Relaxed point defects in ZnO (P63mc)

Each is one defect in a periodic cell, named by the atoms that it adds and removes. Nearby atoms may have rearranged, and its site needn't be the most stable one. Unless it was free, the lattice is the bulk crystal's, which may come from another functional.

Al in place of one Zn atom (AlO70Zn69, charge +1), relaxed in r2SCAN:
140
Lattice="9.7045 5.6029 -5.2122 3.2348 11.2058 5.2122 11.322 -2.8015 5.2122" pbc="T T T"
O 9.704 7.471 -3.427
O 8.101 4.68 -3.249
O 11.313 4.678 -3.248
Zn 6.476 3.739 -2.615
Zn 9.708 3.723 -2.6
Zn 8.085 6.536 -2.615
Zn 11.32 6.531 -2.611
O 8.104 6.547 -0.657
O 11.312 6.545 -0.654
O 9.707 9.324 -0.654
O 1.463 1.02 -0.574
O 6.474 3.741 -0.64
O 9.711 3.736 -0.626
O 12.947 3.737 -0.627
O 16.21 3.738 -0.639
O 14.555 6.531 -0.643
O 12.94 9.338 -0.641
O 11.317 12.14 -0.643
Zn 3.23 1.874 -0.007
Zn 6.461 1.871 -0.015
Zn 9.704 1.868 0.006
Zn 12.941 1.871 0.009
Zn 4.856 4.67 -0.012
Zn 8.093 4.675 -0.007
Zn 11.329 4.675 0
Zn 14.574 4.664 -0.01
Zn 17.796 4.686 -0.007
Zn 6.477 7.472 -0.007
Zn 9.709 7.473 0.019
Zn 12.943 7.472 -0.009
Zn 16.169 7.472 -0.016
Zn 8.096 10.275 0
Zn 11.325 10.274 -0.009
Zn 14.561 10.274 -0.013
Zn 12.938 13.068 -0.016
O 4.845 -0.934 1.973
O 3.213 1.866 1.96
O 6.459 1.867 1.962
O 9.711 1.862 1.994
O 12.93 1.862 1.998
O 16.179 1.87 1.968
O 1.606 4.651 1.961
O 4.848 4.666 1.963
O 8.09 4.671 1.968
O 11.324 4.675 1.975
O 14.563 4.668 1.971
O 17.807 4.675 1.964
O 6.471 7.472 1.967
O 9.704 7.47 1.985
O 12.94 7.472 1.968
O 16.175 7.472 1.966
O 19.412 7.458 1.965
O 8.092 10.271 1.975
O 11.322 10.273 1.968
O 14.56 10.275 1.97
O 17.795 10.267 1.971
O 9.706 13.08 1.97
O 12.94 13.074 1.966
O 16.171 13.079 1.971
Zn 4.842 0.935 2.592
Zn 8.073 0.938 2.585
Zn 11.319 0.929 2.595
Zn 14.567 0.939 2.597
Zn 3.238 3.736 2.598
Zn 6.469 3.737 2.589
Zn 9.705 3.74 2.595
Zn 12.943 3.744 2.598
Zn 16.18 3.738 2.598
Zn 4.853 6.535 2.589
Zn 8.082 6.534 2.606
Zn 11.328 6.542 2.609
Zn 14.558 6.54 2.601
Zn 17.782 6.545 2.612
Zn 21.021 6.539 2.602
Zn 6.474 9.335 2.595
Zn 9.712 9.341 2.609
Zn 12.943 9.341 2.599
Zn 16.175 9.34 2.606
Zn 19.405 9.334 2.607
Zn 8.096 12.139 2.598
Zn 11.325 12.139 2.601
Zn 14.559 12.141 2.606
Zn 17.782 12.134 2.604
Zn 16.168 14.94 2.607
O 9.854 -1.782 4.635
O 11.321 0.759 4.637
O 8.093 0.932 4.566
O 14.549 0.928 4.575
O 6.474 3.734 4.568
O 9.717 3.708 4.576
O 12.927 3.71 4.578
O 16.181 3.735 4.573
O 4.853 6.54 4.567
O 8.083 6.534 4.582
O 11.325 6.535 4.588
O 14.557 6.532 4.584
O 17.795 6.541 4.587
O 3.236 9.344 4.566
O 9.705 9.342 4.588
O 12.943 9.34 4.582
O 16.179 9.337 4.589
O 19.414 9.343 4.586
O 6.452 9.361 4.576
O 8.058 12.141 4.578
O 11.318 12.142 4.584
O 14.558 12.144 4.589
O 17.792 12.14 4.588
O 21.046 12.169 4.573
Al 11.318 -0.934 5.206
Zn 9.693 1.86 5.207
Zn 12.943 1.86 5.205
Zn 8.09 4.662 5.204
Zn 11.319 4.669 5.209
Zn 14.556 4.66 5.197
Zn 6.465 7.475 5.203
Zn 9.7 7.468 5.207
Zn 12.943 7.474 5.211
Zn 16.174 7.47 5.218
Zn 4.84 10.265 5.206
Zn 8.086 10.269 5.208
Zn 11.327 10.273 5.211
Zn 14.561 10.274 5.206
Zn 17.796 10.272 5.221
Zn 21.031 10.289 5.202
Zn 19.41 13.075 5.201
Zn 22.66 13.068 5.204
O 11.318 4.663 7.186
O 14.551 4.66 7.174
O 9.697 7.467 7.187
O 12.938 7.481 7.201
O 16.172 7.48 7.206
O 11.33 10.266 7.201
O 14.557 10.272 7.195
O 17.782 10.266 7.21
Zn 12.935 3.725 7.804
Zn 11.314 6.531 7.8
Zn 14.554 6.522 7.797
Zn 9.696 9.334 7.801
Zn 12.941 9.339 7.802
Zn 16.168 9.338 7.808

Al in place of one Zn atom (AlO36Zn35, charge +1), relaxed in HSE06:
72
Lattice="9.7045 0 0 4.8523 8.4044 0 0 0 10.4244" pbc="T T T"
Zn 3.247 1.883 0.001
Zn 6.471 1.882 0
Zn 8.084 4.674 0
Zn 11.341 4.67 0.001
Zn 6.472 7.464 0
Zn 9.715 7.475 0.015
Zn 12.955 7.464 0.001
O 9.707 1.869 1.782
O 3.232 1.866 1.967
O 6.48 1.867 1.967
O 4.855 4.668 1.971
O 8.094 4.663 1.967
O 11.321 4.663 1.968
O 6.47 7.475 1.967
O 9.708 7.469 1.985
O 12.946 7.476 1.967
Zn 1.624 0.929 2.593
Zn 4.855 0.935 2.61
Zn 8.083 0.928 2.596
Zn 3.24 3.735 2.61
Zn 6.468 3.736 2.61
Zn 9.707 3.741 2.597
Zn 4.855 6.531 2.61
Zn 8.087 6.534 2.611
Zn 11.327 6.534 2.611
O 1.612 0.942 4.558
O 4.86 0.941 4.587
O 8.106 0.943 4.56
O 3.237 3.734 4.586
O 6.482 3.735 4.586
O 9.712 3.723 4.561
O 4.86 6.544 4.587
O 8.091 6.536 4.588
O 11.334 6.536 4.589
Zn 3.237 1.867 5.212
Zn 6.482 1.868 5.213
Zn 9.713 1.87 5.221
Zn 4.86 4.672 5.202
Zn 8.099 4.669 5.213
Zn 11.327 4.669 5.213
Zn 6.478 7.478 5.213
Zn 9.713 7.474 5.205
Zn 12.948 7.478 5.213
O 3.226 1.858 7.204
O 6.485 1.859 7.206
O 9.707 1.866 7.201
O 4.855 4.668 7.185
O 8.104 4.662 7.206
O 11.312 4.662 7.206
O 6.475 7.483 7.205
O 9.708 7.469 7.189
O 12.941 7.483 7.206
Zn 1.615 0.934 7.81
Zn 4.854 0.928 7.804
Zn 8.094 0.934 7.811
Zn 3.241 3.735 7.803
Zn 6.468 3.736 7.804
Zn 9.707 3.727 7.811
Zn 4.855 6.53 7.803
Zn 8.094 6.537 7.805
Zn 11.321 6.537 7.806
O 4.858 0.938 9.795
O 3.236 3.735 9.786
O 6.484 3.735 9.786
O 4.861 6.547 9.786
O 8.095 6.54 9.796
O 11.331 6.538 9.797
O 1.476 1.022 9.852
O 8.243 1.025 9.855
O 9.71 3.56 9.855
Al 9.714 1.866 10.421
Zn 4.861 4.673 10.418

Al in place of one Zn atom (AlO36Zn35, atomic moments summing to 0.5 μB), loosely relaxed in HSE06:
72
Lattice="9.7045 0 0 4.8523 8.4044 0 0 0 10.4244" pbc="T T T"
Zn 3.245 1.88 0
Zn 6.472 1.879 0
Zn 8.086 4.673 -0.001
Zn 11.337 4.669 0
Zn 6.473 7.465 -0.001
Zn 9.714 7.475 0.015
Zn 12.953 7.466 0
O 9.707 1.87 1.779
O 3.233 1.867 1.968
O 6.482 1.868 1.968
O 4.856 4.669 1.972
O 8.095 4.663 1.968
O 11.323 4.664 1.969
O 6.471 7.476 1.967
O 9.71 7.47 1.986
O 12.947 7.476 1.968
Zn 1.624 0.93 2.592
Zn 4.856 0.936 2.609
Zn 8.086 0.93 2.595
Zn 3.241 3.736 2.61
Zn 6.47 3.736 2.61
Zn 9.708 3.74 2.596
Zn 4.856 6.532 2.609
Zn 8.088 6.534 2.609
Zn 11.328 6.534 2.61
O 1.611 0.941 4.557
O 4.859 0.94 4.586
O 8.105 0.942 4.559
O 3.237 3.733 4.586
O 6.481 3.734 4.587
O 9.711 3.723 4.561
O 4.859 6.543 4.586
O 8.09 6.536 4.587
O 11.333 6.536 4.587
Zn 3.236 1.867 5.212
Zn 6.482 1.868 5.213
Zn 9.712 1.869 5.221
Zn 4.859 4.671 5.203
Zn 8.099 4.669 5.214
Zn 11.326 4.669 5.214
Zn 6.477 7.478 5.213
Zn 9.712 7.473 5.205
Zn 12.947 7.478 5.213
O 3.228 1.859 7.203
O 6.485 1.86 7.204
O 9.709 1.867 7.2
O 4.856 4.669 7.185
O 8.104 4.664 7.205
O 11.314 4.663 7.205
O 6.476 7.483 7.204
O 9.709 7.47 7.186
O 12.943 7.483 7.204
Zn 1.616 0.935 7.812
Zn 4.855 0.928 7.806
Zn 8.095 0.935 7.813
Zn 3.241 3.735 7.806
Zn 6.469 3.737 7.806
Zn 9.708 3.728 7.813
Zn 4.856 6.531 7.805
Zn 8.095 6.538 7.806
Zn 11.321 6.538 7.807
O 4.857 0.937 9.795
O 3.235 3.734 9.788
O 6.484 3.734 9.788
O 4.86 6.546 9.787
O 8.094 6.54 9.796
O 11.33 6.537 9.797
O 1.474 1.023 9.852
O 8.245 1.025 9.855
O 9.709 3.557 9.856
Al 9.714 1.865 10.42
Zn 4.86 4.672 10.419

Ga in place of one Zn atom (GaO36Zn35, charge +1), loosely relaxed in r2SCAN:
72
Lattice="9.7045 0 0 4.8523 8.4044 0 0 0 10.4244" pbc="T T T"
Zn 6.457 1.879 0
Ga 9.709 1.868 0.009
Zn 8.078 4.682 0.001
Zn 6.478 7.452 -0.001
Zn 9.713 7.474 0.009
Zn 12.945 7.451 0
O 9.709 1.867 1.872
O 3.234 1.867 1.964
O 6.478 1.867 1.966
O 4.856 4.669 1.967
O 8.093 4.663 1.967
O 11.323 4.663 1.964
O 6.471 7.474 1.966
O 9.708 7.469 1.979
O 12.945 7.474 1.967
Zn 1.642 0.92 2.617
Zn 4.854 0.932 2.611
Zn 8.068 0.92 2.618
Zn 3.242 3.735 2.611
Zn 6.466 3.735 2.612
Zn 9.708 3.756 2.618
Zn 4.854 6.53 2.612
Zn 8.089 6.534 2.613
Zn 11.325 6.533 2.611
O 1.615 0.941 4.577
O 4.859 0.94 4.583
O 8.104 0.943 4.577
O 3.24 3.737 4.582
O 6.48 3.737 4.583
O 9.712 3.727 4.578
O 4.859 6.542 4.584
O 8.093 6.538 4.585
O 11.332 6.538 4.584
Zn 3.243 1.872 5.209
Zn 6.477 1.872 5.21
Zn 9.714 1.872 5.232
Zn 4.861 4.672 5.206
Zn 8.094 4.672 5.211
Zn 11.332 4.673 5.21
Zn 6.477 7.472 5.211
Zn 9.714 7.475 5.205
Zn 12.948 7.474 5.211
O 3.233 1.863 7.194
O 6.478 1.864 7.195
O 9.708 1.866 7.218
O 4.856 4.669 7.184
O 8.096 4.665 7.197
O 11.32 4.665 7.196
O 6.474 7.476 7.197
O 9.708 7.47 7.183
O 12.942 7.476 7.196
Zn 1.628 0.928 7.798
Zn 4.854 0.928 7.802
Zn 8.083 0.929 7.797
Zn 3.242 3.736 7.805
Zn 6.468 3.736 7.807
Zn 9.708 3.74 7.796
Zn 4.854 6.531 7.806
Zn 8.094 6.536 7.804
Zn 11.32 6.537 7.803
O 4.859 0.933 9.786
O 1.532 0.99 9.833
O 8.184 0.988 9.831
O 9.712 3.63 9.832
O 3.239 3.735 9.785
O 6.484 3.733 9.788
O 4.859 6.547 9.787
O 8.097 6.54 9.79
O 11.326 6.541 9.788
Zn 3.263 1.883 10.422
Zn 4.862 4.673 10.417
Zn 11.351 4.684 10.421

Ga in place of one Zn atom (GaO36Zn35, charge +1), relaxed in HSE06:
72
Lattice="9.7045 0 0 4.8523 8.4044 0 0 0 10.4244" pbc="T T T"
Zn 3.264 1.885 0.006
Zn 6.456 1.885 0.005
Zn 8.073 4.684 0.005
Zn 11.352 4.683 0.006
Zn 6.477 7.449 0.004
Zn 12.949 7.448 0.005
Zn 9.713 7.473 0.012
O 9.708 1.867 1.852
O 3.233 1.866 1.972
O 6.48 1.866 1.971
O 4.856 4.668 1.97
O 8.094 4.663 1.972
O 11.322 4.663 1.973
O 6.471 7.473 1.971
O 9.708 7.469 1.982
O 12.945 7.474 1.971
Zn 1.636 0.922 2.61
Zn 4.855 0.932 2.609
Zn 8.074 0.922 2.612
Zn 3.242 3.736 2.61
Zn 6.468 3.736 2.609
Zn 9.707 3.752 2.612
Zn 4.855 6.53 2.609
Zn 8.089 6.534 2.61
Zn 11.325 6.534 2.611
O 1.617 0.941 4.572
O 4.86 0.94 4.585
O 8.102 0.941 4.573
O 3.239 3.736 4.585
O 6.48 3.736 4.584
O 9.712 3.728 4.575
O 4.86 6.543 4.584
O 8.091 6.537 4.585
O 11.332 6.538 4.586
Zn 3.242 1.871 5.212
Zn 6.478 1.871 5.212
Zn 9.713 1.87 5.218
Zn 4.86 4.673 5.204
Zn 8.095 4.672 5.212
Zn 11.331 4.672 5.213
Zn 6.477 7.473 5.212
Zn 9.712 7.473 5.204
Zn 12.948 7.473 5.212
O 3.232 1.862 7.201
O 6.479 1.862 7.201
O 9.708 1.866 7.201
O 4.856 4.668 7.185
O 8.098 4.665 7.201
O 11.318 4.665 7.202
O 6.475 7.477 7.2
O 9.708 7.469 7.185
O 12.942 7.477 7.201
Zn 1.621 0.931 7.792
Zn 4.855 0.928 7.803
Zn 8.09 0.932 7.792
Zn 3.242 3.737 7.805
Zn 6.468 3.737 7.805
Zn 9.707 3.734 7.792
Zn 4.855 6.531 7.804
Zn 8.094 6.537 7.803
Zn 11.321 6.538 7.803
O 4.859 0.933 9.791
O 1.542 0.984 9.829
O 8.177 0.984 9.83
O 9.711 3.64 9.83
O 3.237 3.735 9.787
O 6.481 3.736 9.787
O 4.86 6.545 9.787
O 8.097 6.54 9.791
O 11.327 6.54 9.791
Ga 9.713 1.869 10.411
Zn 4.86 4.673 10.419

Ga in place of one Zn atom (GaO36Zn35, atomic moments summing to 0.5 μB), relaxed in HSE06:
72
Lattice="9.7045 0 0 4.8523 8.4044 0 0 0 10.4244" pbc="T T T"
Zn 3.261 1.882 0.003
Zn 6.457 1.882 0.002
Zn 8.075 4.683 0.003
Zn 11.348 4.682 0.003
Zn 12.947 7.45 0.002
Zn 6.477 7.451 0.002
Zn 9.713 7.473 0.011
O 9.71 1.868 1.861
O 3.235 1.867 1.971
O 6.48 1.868 1.971
O 4.857 4.669 1.97
O 8.094 4.665 1.971
O 11.324 4.665 1.972
O 6.472 7.474 1.97
O 9.709 7.47 1.983
O 12.947 7.474 1.97
Zn 1.637 0.923 2.611
Zn 4.857 0.934 2.609
Zn 8.075 0.923 2.612
Zn 3.243 3.737 2.61
Zn 6.469 3.737 2.61
Zn 9.708 3.753 2.612
Zn 4.856 6.531 2.609
Zn 8.091 6.536 2.61
Zn 11.327 6.536 2.61
O 1.615 0.939 4.574
O 4.859 0.939 4.585
O 8.102 0.94 4.575
O 3.238 3.735 4.585
O 6.478 3.735 4.585
O 9.711 3.727 4.576
O 4.859 6.541 4.585
O 8.091 6.537 4.586
O 11.331 6.537 4.585
Zn 3.241 1.87 5.21
Zn 6.477 1.87 5.21
Zn 9.712 1.87 5.222
Zn 4.859 4.671 5.205
Zn 8.093 4.671 5.211
Zn 11.33 4.671 5.211
Zn 6.476 7.472 5.211
Zn 9.712 7.473 5.204
Zn 12.947 7.472 5.211
O 3.234 1.864 7.197
O 6.479 1.864 7.198
O 9.709 1.868 7.206
O 4.856 4.669 7.185
O 8.097 4.667 7.199
O 11.321 4.667 7.199
O 6.475 7.476 7.198
O 9.709 7.47 7.185
O 12.944 7.476 7.198
Zn 1.624 0.931 7.793
Zn 4.856 0.928 7.804
Zn 8.088 0.931 7.793
Zn 3.242 3.736 7.806
Zn 6.469 3.737 7.807
Zn 9.708 3.738 7.793
Zn 4.856 6.531 7.806
Zn 8.095 6.538 7.805
Zn 11.322 6.538 7.805
O 4.858 0.932 9.791
O 1.538 0.984 9.828
O 8.177 0.983 9.828
O 9.71 3.638 9.829
O 3.236 3.734 9.789
O 6.48 3.735 9.789
O 4.859 6.544 9.788
O 8.097 6.54 9.792
O 11.325 6.54 9.791
Ga 9.71 1.868 10.417
Zn 4.859 4.672 10.418

V in place of one Zn atom (O36VZn35, charge +3), loosely relaxed in r2SCAN:
72
Lattice="9.7045 0 0 4.8523 8.4044 0 0 0 10.4244" pbc="T T T"
Zn 3.332 1.919 0.014
Zn 6.394 1.921 0.018
V 9.711 1.861 0.006
Zn 8.012 4.731 0.024
Zn 11.416 4.722 0.014
Zn 6.487 7.365 0.023
Zn 12.951 7.371 0.018
Zn 9.718 7.478 0.032
O 9.707 1.867 1.742
O 3.226 1.868 1.952
O 6.482 1.868 1.956
O 4.854 4.668 1.952
O 8.094 4.659 1.96
O 11.319 4.657 1.953
O 6.467 7.477 1.958
O 9.707 7.47 1.989
O 12.948 7.477 1.956
Zn 4.852 0.93 2.626
Zn 3.249 3.74 2.624
Zn 6.456 3.74 2.627
Zn 4.853 6.519 2.627
Zn 8.093 6.537 2.631
Zn 11.319 6.535 2.626
Zn 1.729 0.869 2.667
Zn 7.975 0.866 2.672
Zn 9.706 3.86 2.676
O 1.612 0.943 4.589
O 4.859 0.943 4.584
O 8.103 0.943 4.592
O 3.24 3.736 4.582
O 6.481 3.734 4.584
O 9.712 3.726 4.597
O 4.858 6.546 4.584
O 8.089 6.537 4.589
O 11.334 6.538 4.584
Zn 3.256 1.882 5.215
Zn 6.463 1.879 5.22
Zn 9.711 1.869 5.225
Zn 4.862 4.674 5.201
Zn 8.078 4.679 5.219
Zn 11.349 4.682 5.214
Zn 6.474 7.459 5.219
Zn 9.714 7.476 5.201
Zn 12.947 7.458 5.219
O 3.233 1.864 7.208
O 6.473 1.865 7.213
O 9.706 1.862 7.237
O 4.855 4.668 7.178
O 8.092 4.665 7.212
O 11.322 4.666 7.207
O 6.473 7.473 7.212
O 9.708 7.468 7.176
O 12.942 7.472 7.211
Zn 1.639 0.921 7.703
Zn 8.068 0.92 7.702
Zn 9.707 3.752 7.685
Zn 4.853 0.916 7.783
Zn 3.25 3.74 7.781
Zn 6.457 3.741 7.786
Zn 4.855 6.52 7.783
Zn 8.102 6.541 7.783
Zn 11.311 6.541 7.785
O 4.863 0.927 9.778
O 3.235 3.733 9.769
O 6.493 3.736 9.774
O 8.113 6.548 9.777
O 11.322 6.546 9.78
O 4.866 6.552 9.772
O 8.274 1.043 9.875
O 1.446 1.051 9.878
O 9.72 3.517 9.879
Zn 4.862 4.673 10.41

V in place of one Zn atom (O36VZn35, charge +1, atomic moments summing to 1.9 μB), relaxed in r2SCAN:
72
Lattice="9.7045 0 0 4.8523 8.4044 0 0 0 10.4244" pbc="T T T"
Zn 3.269 1.873 0.011
Zn 6.444 1.872 0.011
Zn 8.073 4.681 0.011
Zn 11.348 4.681 0.013
Zn 6.487 7.429 0.005
Zn 12.935 7.429 0.013
Zn 9.709 7.464 0.016
O 9.701 1.851 1.906
O 3.226 1.859 1.977
O 6.47 1.856 1.977
O 8.09 4.649 1.977
O 11.315 4.649 1.979
O 4.851 4.661 1.969
O 6.465 7.465 1.972
O 9.699 7.458 1.985
O 12.937 7.465 1.979
Zn 1.633 0.912 2.63
Zn 4.845 0.921 2.616
Zn 8.062 0.912 2.632
Zn 3.239 3.728 2.618
Zn 6.459 3.725 2.617
Zn 9.701 3.736 2.634
Zn 4.848 6.522 2.617
Zn 8.08 6.521 2.617
Zn 11.314 6.522 2.617
O 1.61 0.933 4.592
O 4.854 0.93 4.586
O 8.098 0.932 4.594
O 3.237 3.73 4.587
O 6.473 3.729 4.587
O 9.707 3.713 4.595
O 4.855 6.534 4.587
O 8.088 6.529 4.588
O 11.325 6.528 4.587
Zn 3.24 1.866 5.211
Zn 6.469 1.865 5.213
Zn 4.856 4.666 5.21
Zn 8.087 4.664 5.214
Zn 11.327 4.664 5.214
Zn 6.473 7.462 5.214
Zn 9.707 7.466 5.207
Zn 12.941 7.46 5.214
Zn 9.707 1.858 5.251
O 3.234 1.859 7.195
O 6.466 1.858 7.197
O 9.702 1.851 7.246
O 4.853 4.66 7.189
O 8.088 4.655 7.198
O 11.321 4.656 7.197
O 6.471 7.459 7.199
O 9.704 7.461 7.186
O 12.937 7.457 7.198
Zn 1.64 0.911 7.794
Zn 4.848 0.918 7.81
Zn 8.061 0.909 7.792
Zn 3.24 3.728 7.814
Zn 6.462 3.726 7.815
Zn 9.705 3.741 7.796
Zn 4.851 6.521 7.814
Zn 8.093 6.526 7.806
Zn 11.312 6.525 7.811
O 1.589 0.949 9.819
O 4.855 0.922 9.794
O 8.122 0.943 9.821
O 3.234 3.727 9.795
O 6.482 3.725 9.796
O 9.713 3.679 9.819
O 4.857 6.54 9.795
O 8.101 6.529 9.789
O 11.32 6.529 9.794
V 9.705 1.851 10.402
Zn 4.858 4.665 10.42

V in place of one Zn atom (O70VZn69, charge +2, atomic moments summing to 0.9 μB), relaxed in r2SCAN:
140
Lattice="9.7045 5.6029 -5.2122 3.2348 11.2058 5.2122 11.322 -2.8015 5.2122" pbc="T T T"
O 9.681 7.454 -3.422
O 8.1 4.675 -3.254
O 11.309 4.683 -3.257
Zn 6.469 3.726 -2.617
Zn 9.708 3.718 -2.596
Zn 8.017 6.494 -2.575
Zn 11.354 6.509 -2.587
O 1.51 1.034 -0.604
O 6.474 3.739 -0.646
O 9.708 3.745 -0.629
O 12.935 3.74 -0.635
O 16.186 3.732 -0.645
O 8.1 6.544 -0.643
O 14.554 6.539 -0.643
O 11.311 6.551 -0.648
O 9.712 9.32 -0.648
O 12.944 9.34 -0.628
O 11.324 12.135 -0.644
Zn 3.297 1.906 0.019
Zn 6.47 1.872 -0.015
Zn 9.698 1.876 -0.008
Zn 12.944 1.875 -0.004
Zn 4.869 4.678 -0.011
Zn 8.087 4.666 0.004
Zn 11.325 4.677 0.004
Zn 14.552 4.674 -0.018
Zn 17.725 4.704 0.007
Zn 6.468 7.471 0.003
Zn 9.706 7.47 0.028
Zn 12.946 7.478 0.006
Zn 16.163 7.479 -0.012
Zn 8.096 10.27 0.004
Zn 11.332 10.273 0.007
Zn 14.565 10.277 0
Zn 12.941 13.059 -0.013
O 4.836 -0.929 1.97
O 3.207 1.873 1.968
O 6.452 1.87 1.961
O 9.7 1.868 1.987
O 12.944 1.871 1.989
O 16.188 1.875 1.958
O 1.609 4.64 1.965
O 4.845 4.665 1.96
O 8.084 4.67 1.971
O 11.325 4.677 1.974
O 14.563 4.674 1.961
O 17.803 4.675 1.961
O 19.416 7.448 1.955
O 6.469 7.467 1.971
O 9.702 7.469 1.988
O 12.939 7.472 1.977
O 16.179 7.471 1.967
O 8.096 10.27 1.974
O 11.323 10.271 1.977
O 14.556 10.272 1.981
O 17.79 10.26 1.969
O 9.712 13.075 1.96
O 12.941 13.077 1.966
O 16.164 13.076 1.969
Zn 11.322 0.954 2.517
Zn 4.846 0.934 2.597
Zn 8.065 0.944 2.579
Zn 14.577 0.945 2.585
Zn 3.248 3.742 2.623
Zn 6.465 3.738 2.595
Zn 9.704 3.75 2.587
Zn 16.166 3.738 2.596
Zn 12.946 3.753 2.59
Zn 4.853 6.531 2.594
Zn 8.082 6.533 2.608
Zn 11.326 6.544 2.612
Zn 14.557 6.543 2.6
Zn 17.778 6.547 2.617
Zn 21.021 6.574 2.625
Zn 6.483 9.329 2.587
Zn 9.714 9.338 2.612
Zn 12.94 9.339 2.612
Zn 16.17 9.339 2.611
Zn 19.399 9.335 2.602
Zn 8.105 12.136 2.591
Zn 11.327 12.137 2.6
Zn 14.555 12.135 2.611
Zn 17.776 12.129 2.596
Zn 16.171 14.93 2.603
O 11.354 0.788 4.603
O 8.101 0.932 4.564
O 14.556 0.933 4.566
O 6.473 3.734 4.57
O 9.719 3.718 4.568
O 12.93 3.72 4.571
O 16.179 3.736 4.567
O 4.854 6.54 4.569
O 8.085 6.534 4.582
O 11.325 6.536 4.591
O 14.558 6.533 4.583
O 17.801 6.534 4.584
O 9.706 9.341 4.591
O 12.942 9.34 4.6
O 16.177 9.334 4.6
O 19.412 9.33 4.576
O 3.24 9.351 4.563
O 6.463 9.358 4.568
O 8.069 12.14 4.571
O 11.319 12.142 4.582
O 14.555 12.143 4.6
O 17.785 12.135 4.58
O 21.03 12.15 4.566
O 9.808 -1.806 4.651
V 11.312 -0.941 5.176
Zn 9.658 1.901 5.217
Zn 13.002 1.902 5.228
Zn 8.085 4.668 5.202
Zn 11.322 4.674 5.207
Zn 14.561 4.667 5.197
Zn 6.469 7.467 5.202
Zn 9.7 7.468 5.208
Zn 12.943 7.468 5.207
Zn 16.178 7.461 5.205
Zn 4.859 10.212 5.216
Zn 8.092 10.269 5.207
Zn 11.323 10.277 5.207
Zn 14.561 10.273 5.199
Zn 17.802 10.27 5.208
Zn 21.029 10.263 5.193
Zn 22.64 12.996 5.217
Zn 19.398 13.067 5.193
O 11.317 4.65 7.182
O 14.55 4.652 7.173
O 9.693 7.464 7.187
O 12.933 7.465 7.206
O 16.173 7.466 7.2
O 11.316 10.27 7.207
O 14.551 10.268 7.222
O 17.796 10.274 7.201
Zn 12.916 9.323 7.734
Zn 16.193 9.327 7.73
Zn 12.936 3.726 7.808
Zn 11.301 6.517 7.794
Zn 14.554 6.511 7.79
Zn 9.681 9.33 7.796

V in place of one Zn atom (O36VZn35, charge +3), loosely relaxed in HSE06:
72
Lattice="9.7045 0 0 4.8523 8.4044 0 0 0 10.4244" pbc="T T T"
Zn 3.333 1.923 0.024
Zn 6.387 1.922 0.022
V 9.709 1.864 0.001
Zn 8.002 4.725 0.025
Zn 11.422 4.722 0.025
Zn 6.479 7.364 0.024
Zn 12.949 7.369 0.022
Zn 9.715 7.474 0.025
O 9.709 1.867 1.72
O 3.228 1.87 1.961
O 6.483 1.871 1.96
O 4.856 4.67 1.954
O 8.093 4.659 1.961
O 11.323 4.658 1.962
O 6.467 7.476 1.96
O 9.708 7.47 1.985
O 12.951 7.476 1.96
Zn 4.855 0.928 2.623
Zn 3.253 3.743 2.628
Zn 6.457 3.743 2.628
Zn 4.855 6.519 2.63
Zn 8.095 6.538 2.625
Zn 11.321 6.537 2.624
Zn 1.736 0.865 2.666
Zn 7.971 0.863 2.669
Zn 9.707 3.867 2.669
O 1.618 0.939 4.589
O 4.859 0.941 4.584
O 8.099 0.939 4.59
O 3.238 3.736 4.588
O 6.479 3.737 4.587
O 9.71 3.73 4.592
O 4.86 6.544 4.589
O 8.09 6.537 4.586
O 11.333 6.537 4.585
Zn 3.258 1.881 5.217
Zn 6.46 1.882 5.218
Zn 9.711 1.868 5.2
Zn 4.859 4.673 5.203
Zn 8.076 4.682 5.217
Zn 11.347 4.682 5.217
Zn 6.477 7.455 5.218
Zn 9.713 7.474 5.201
Zn 12.948 7.454 5.218
O 3.236 1.866 7.213
O 6.475 1.867 7.214
O 9.707 1.865 7.211
O 4.856 4.669 7.183
O 8.094 4.667 7.214
O 11.323 4.667 7.214
O 6.475 7.473 7.214
O 9.709 7.47 7.181
O 12.943 7.472 7.214
Zn 1.632 0.927 7.675
Zn 8.078 0.926 7.676
Zn 9.708 3.745 7.669
Zn 4.855 0.916 7.789
Zn 3.252 3.742 7.789
Zn 6.459 3.743 7.79
Zn 4.856 6.521 7.788
Zn 8.105 6.544 7.789
Zn 11.311 6.543 7.791
O 4.859 0.926 9.787
O 3.234 3.732 9.779
O 6.488 3.732 9.779
O 8.106 6.544 9.786
O 11.322 6.542 9.789
O 4.861 6.551 9.778
O 8.285 1.048 9.874
O 1.43 1.056 9.874
O 9.718 3.506 9.877
Zn 4.86 4.672 10.409
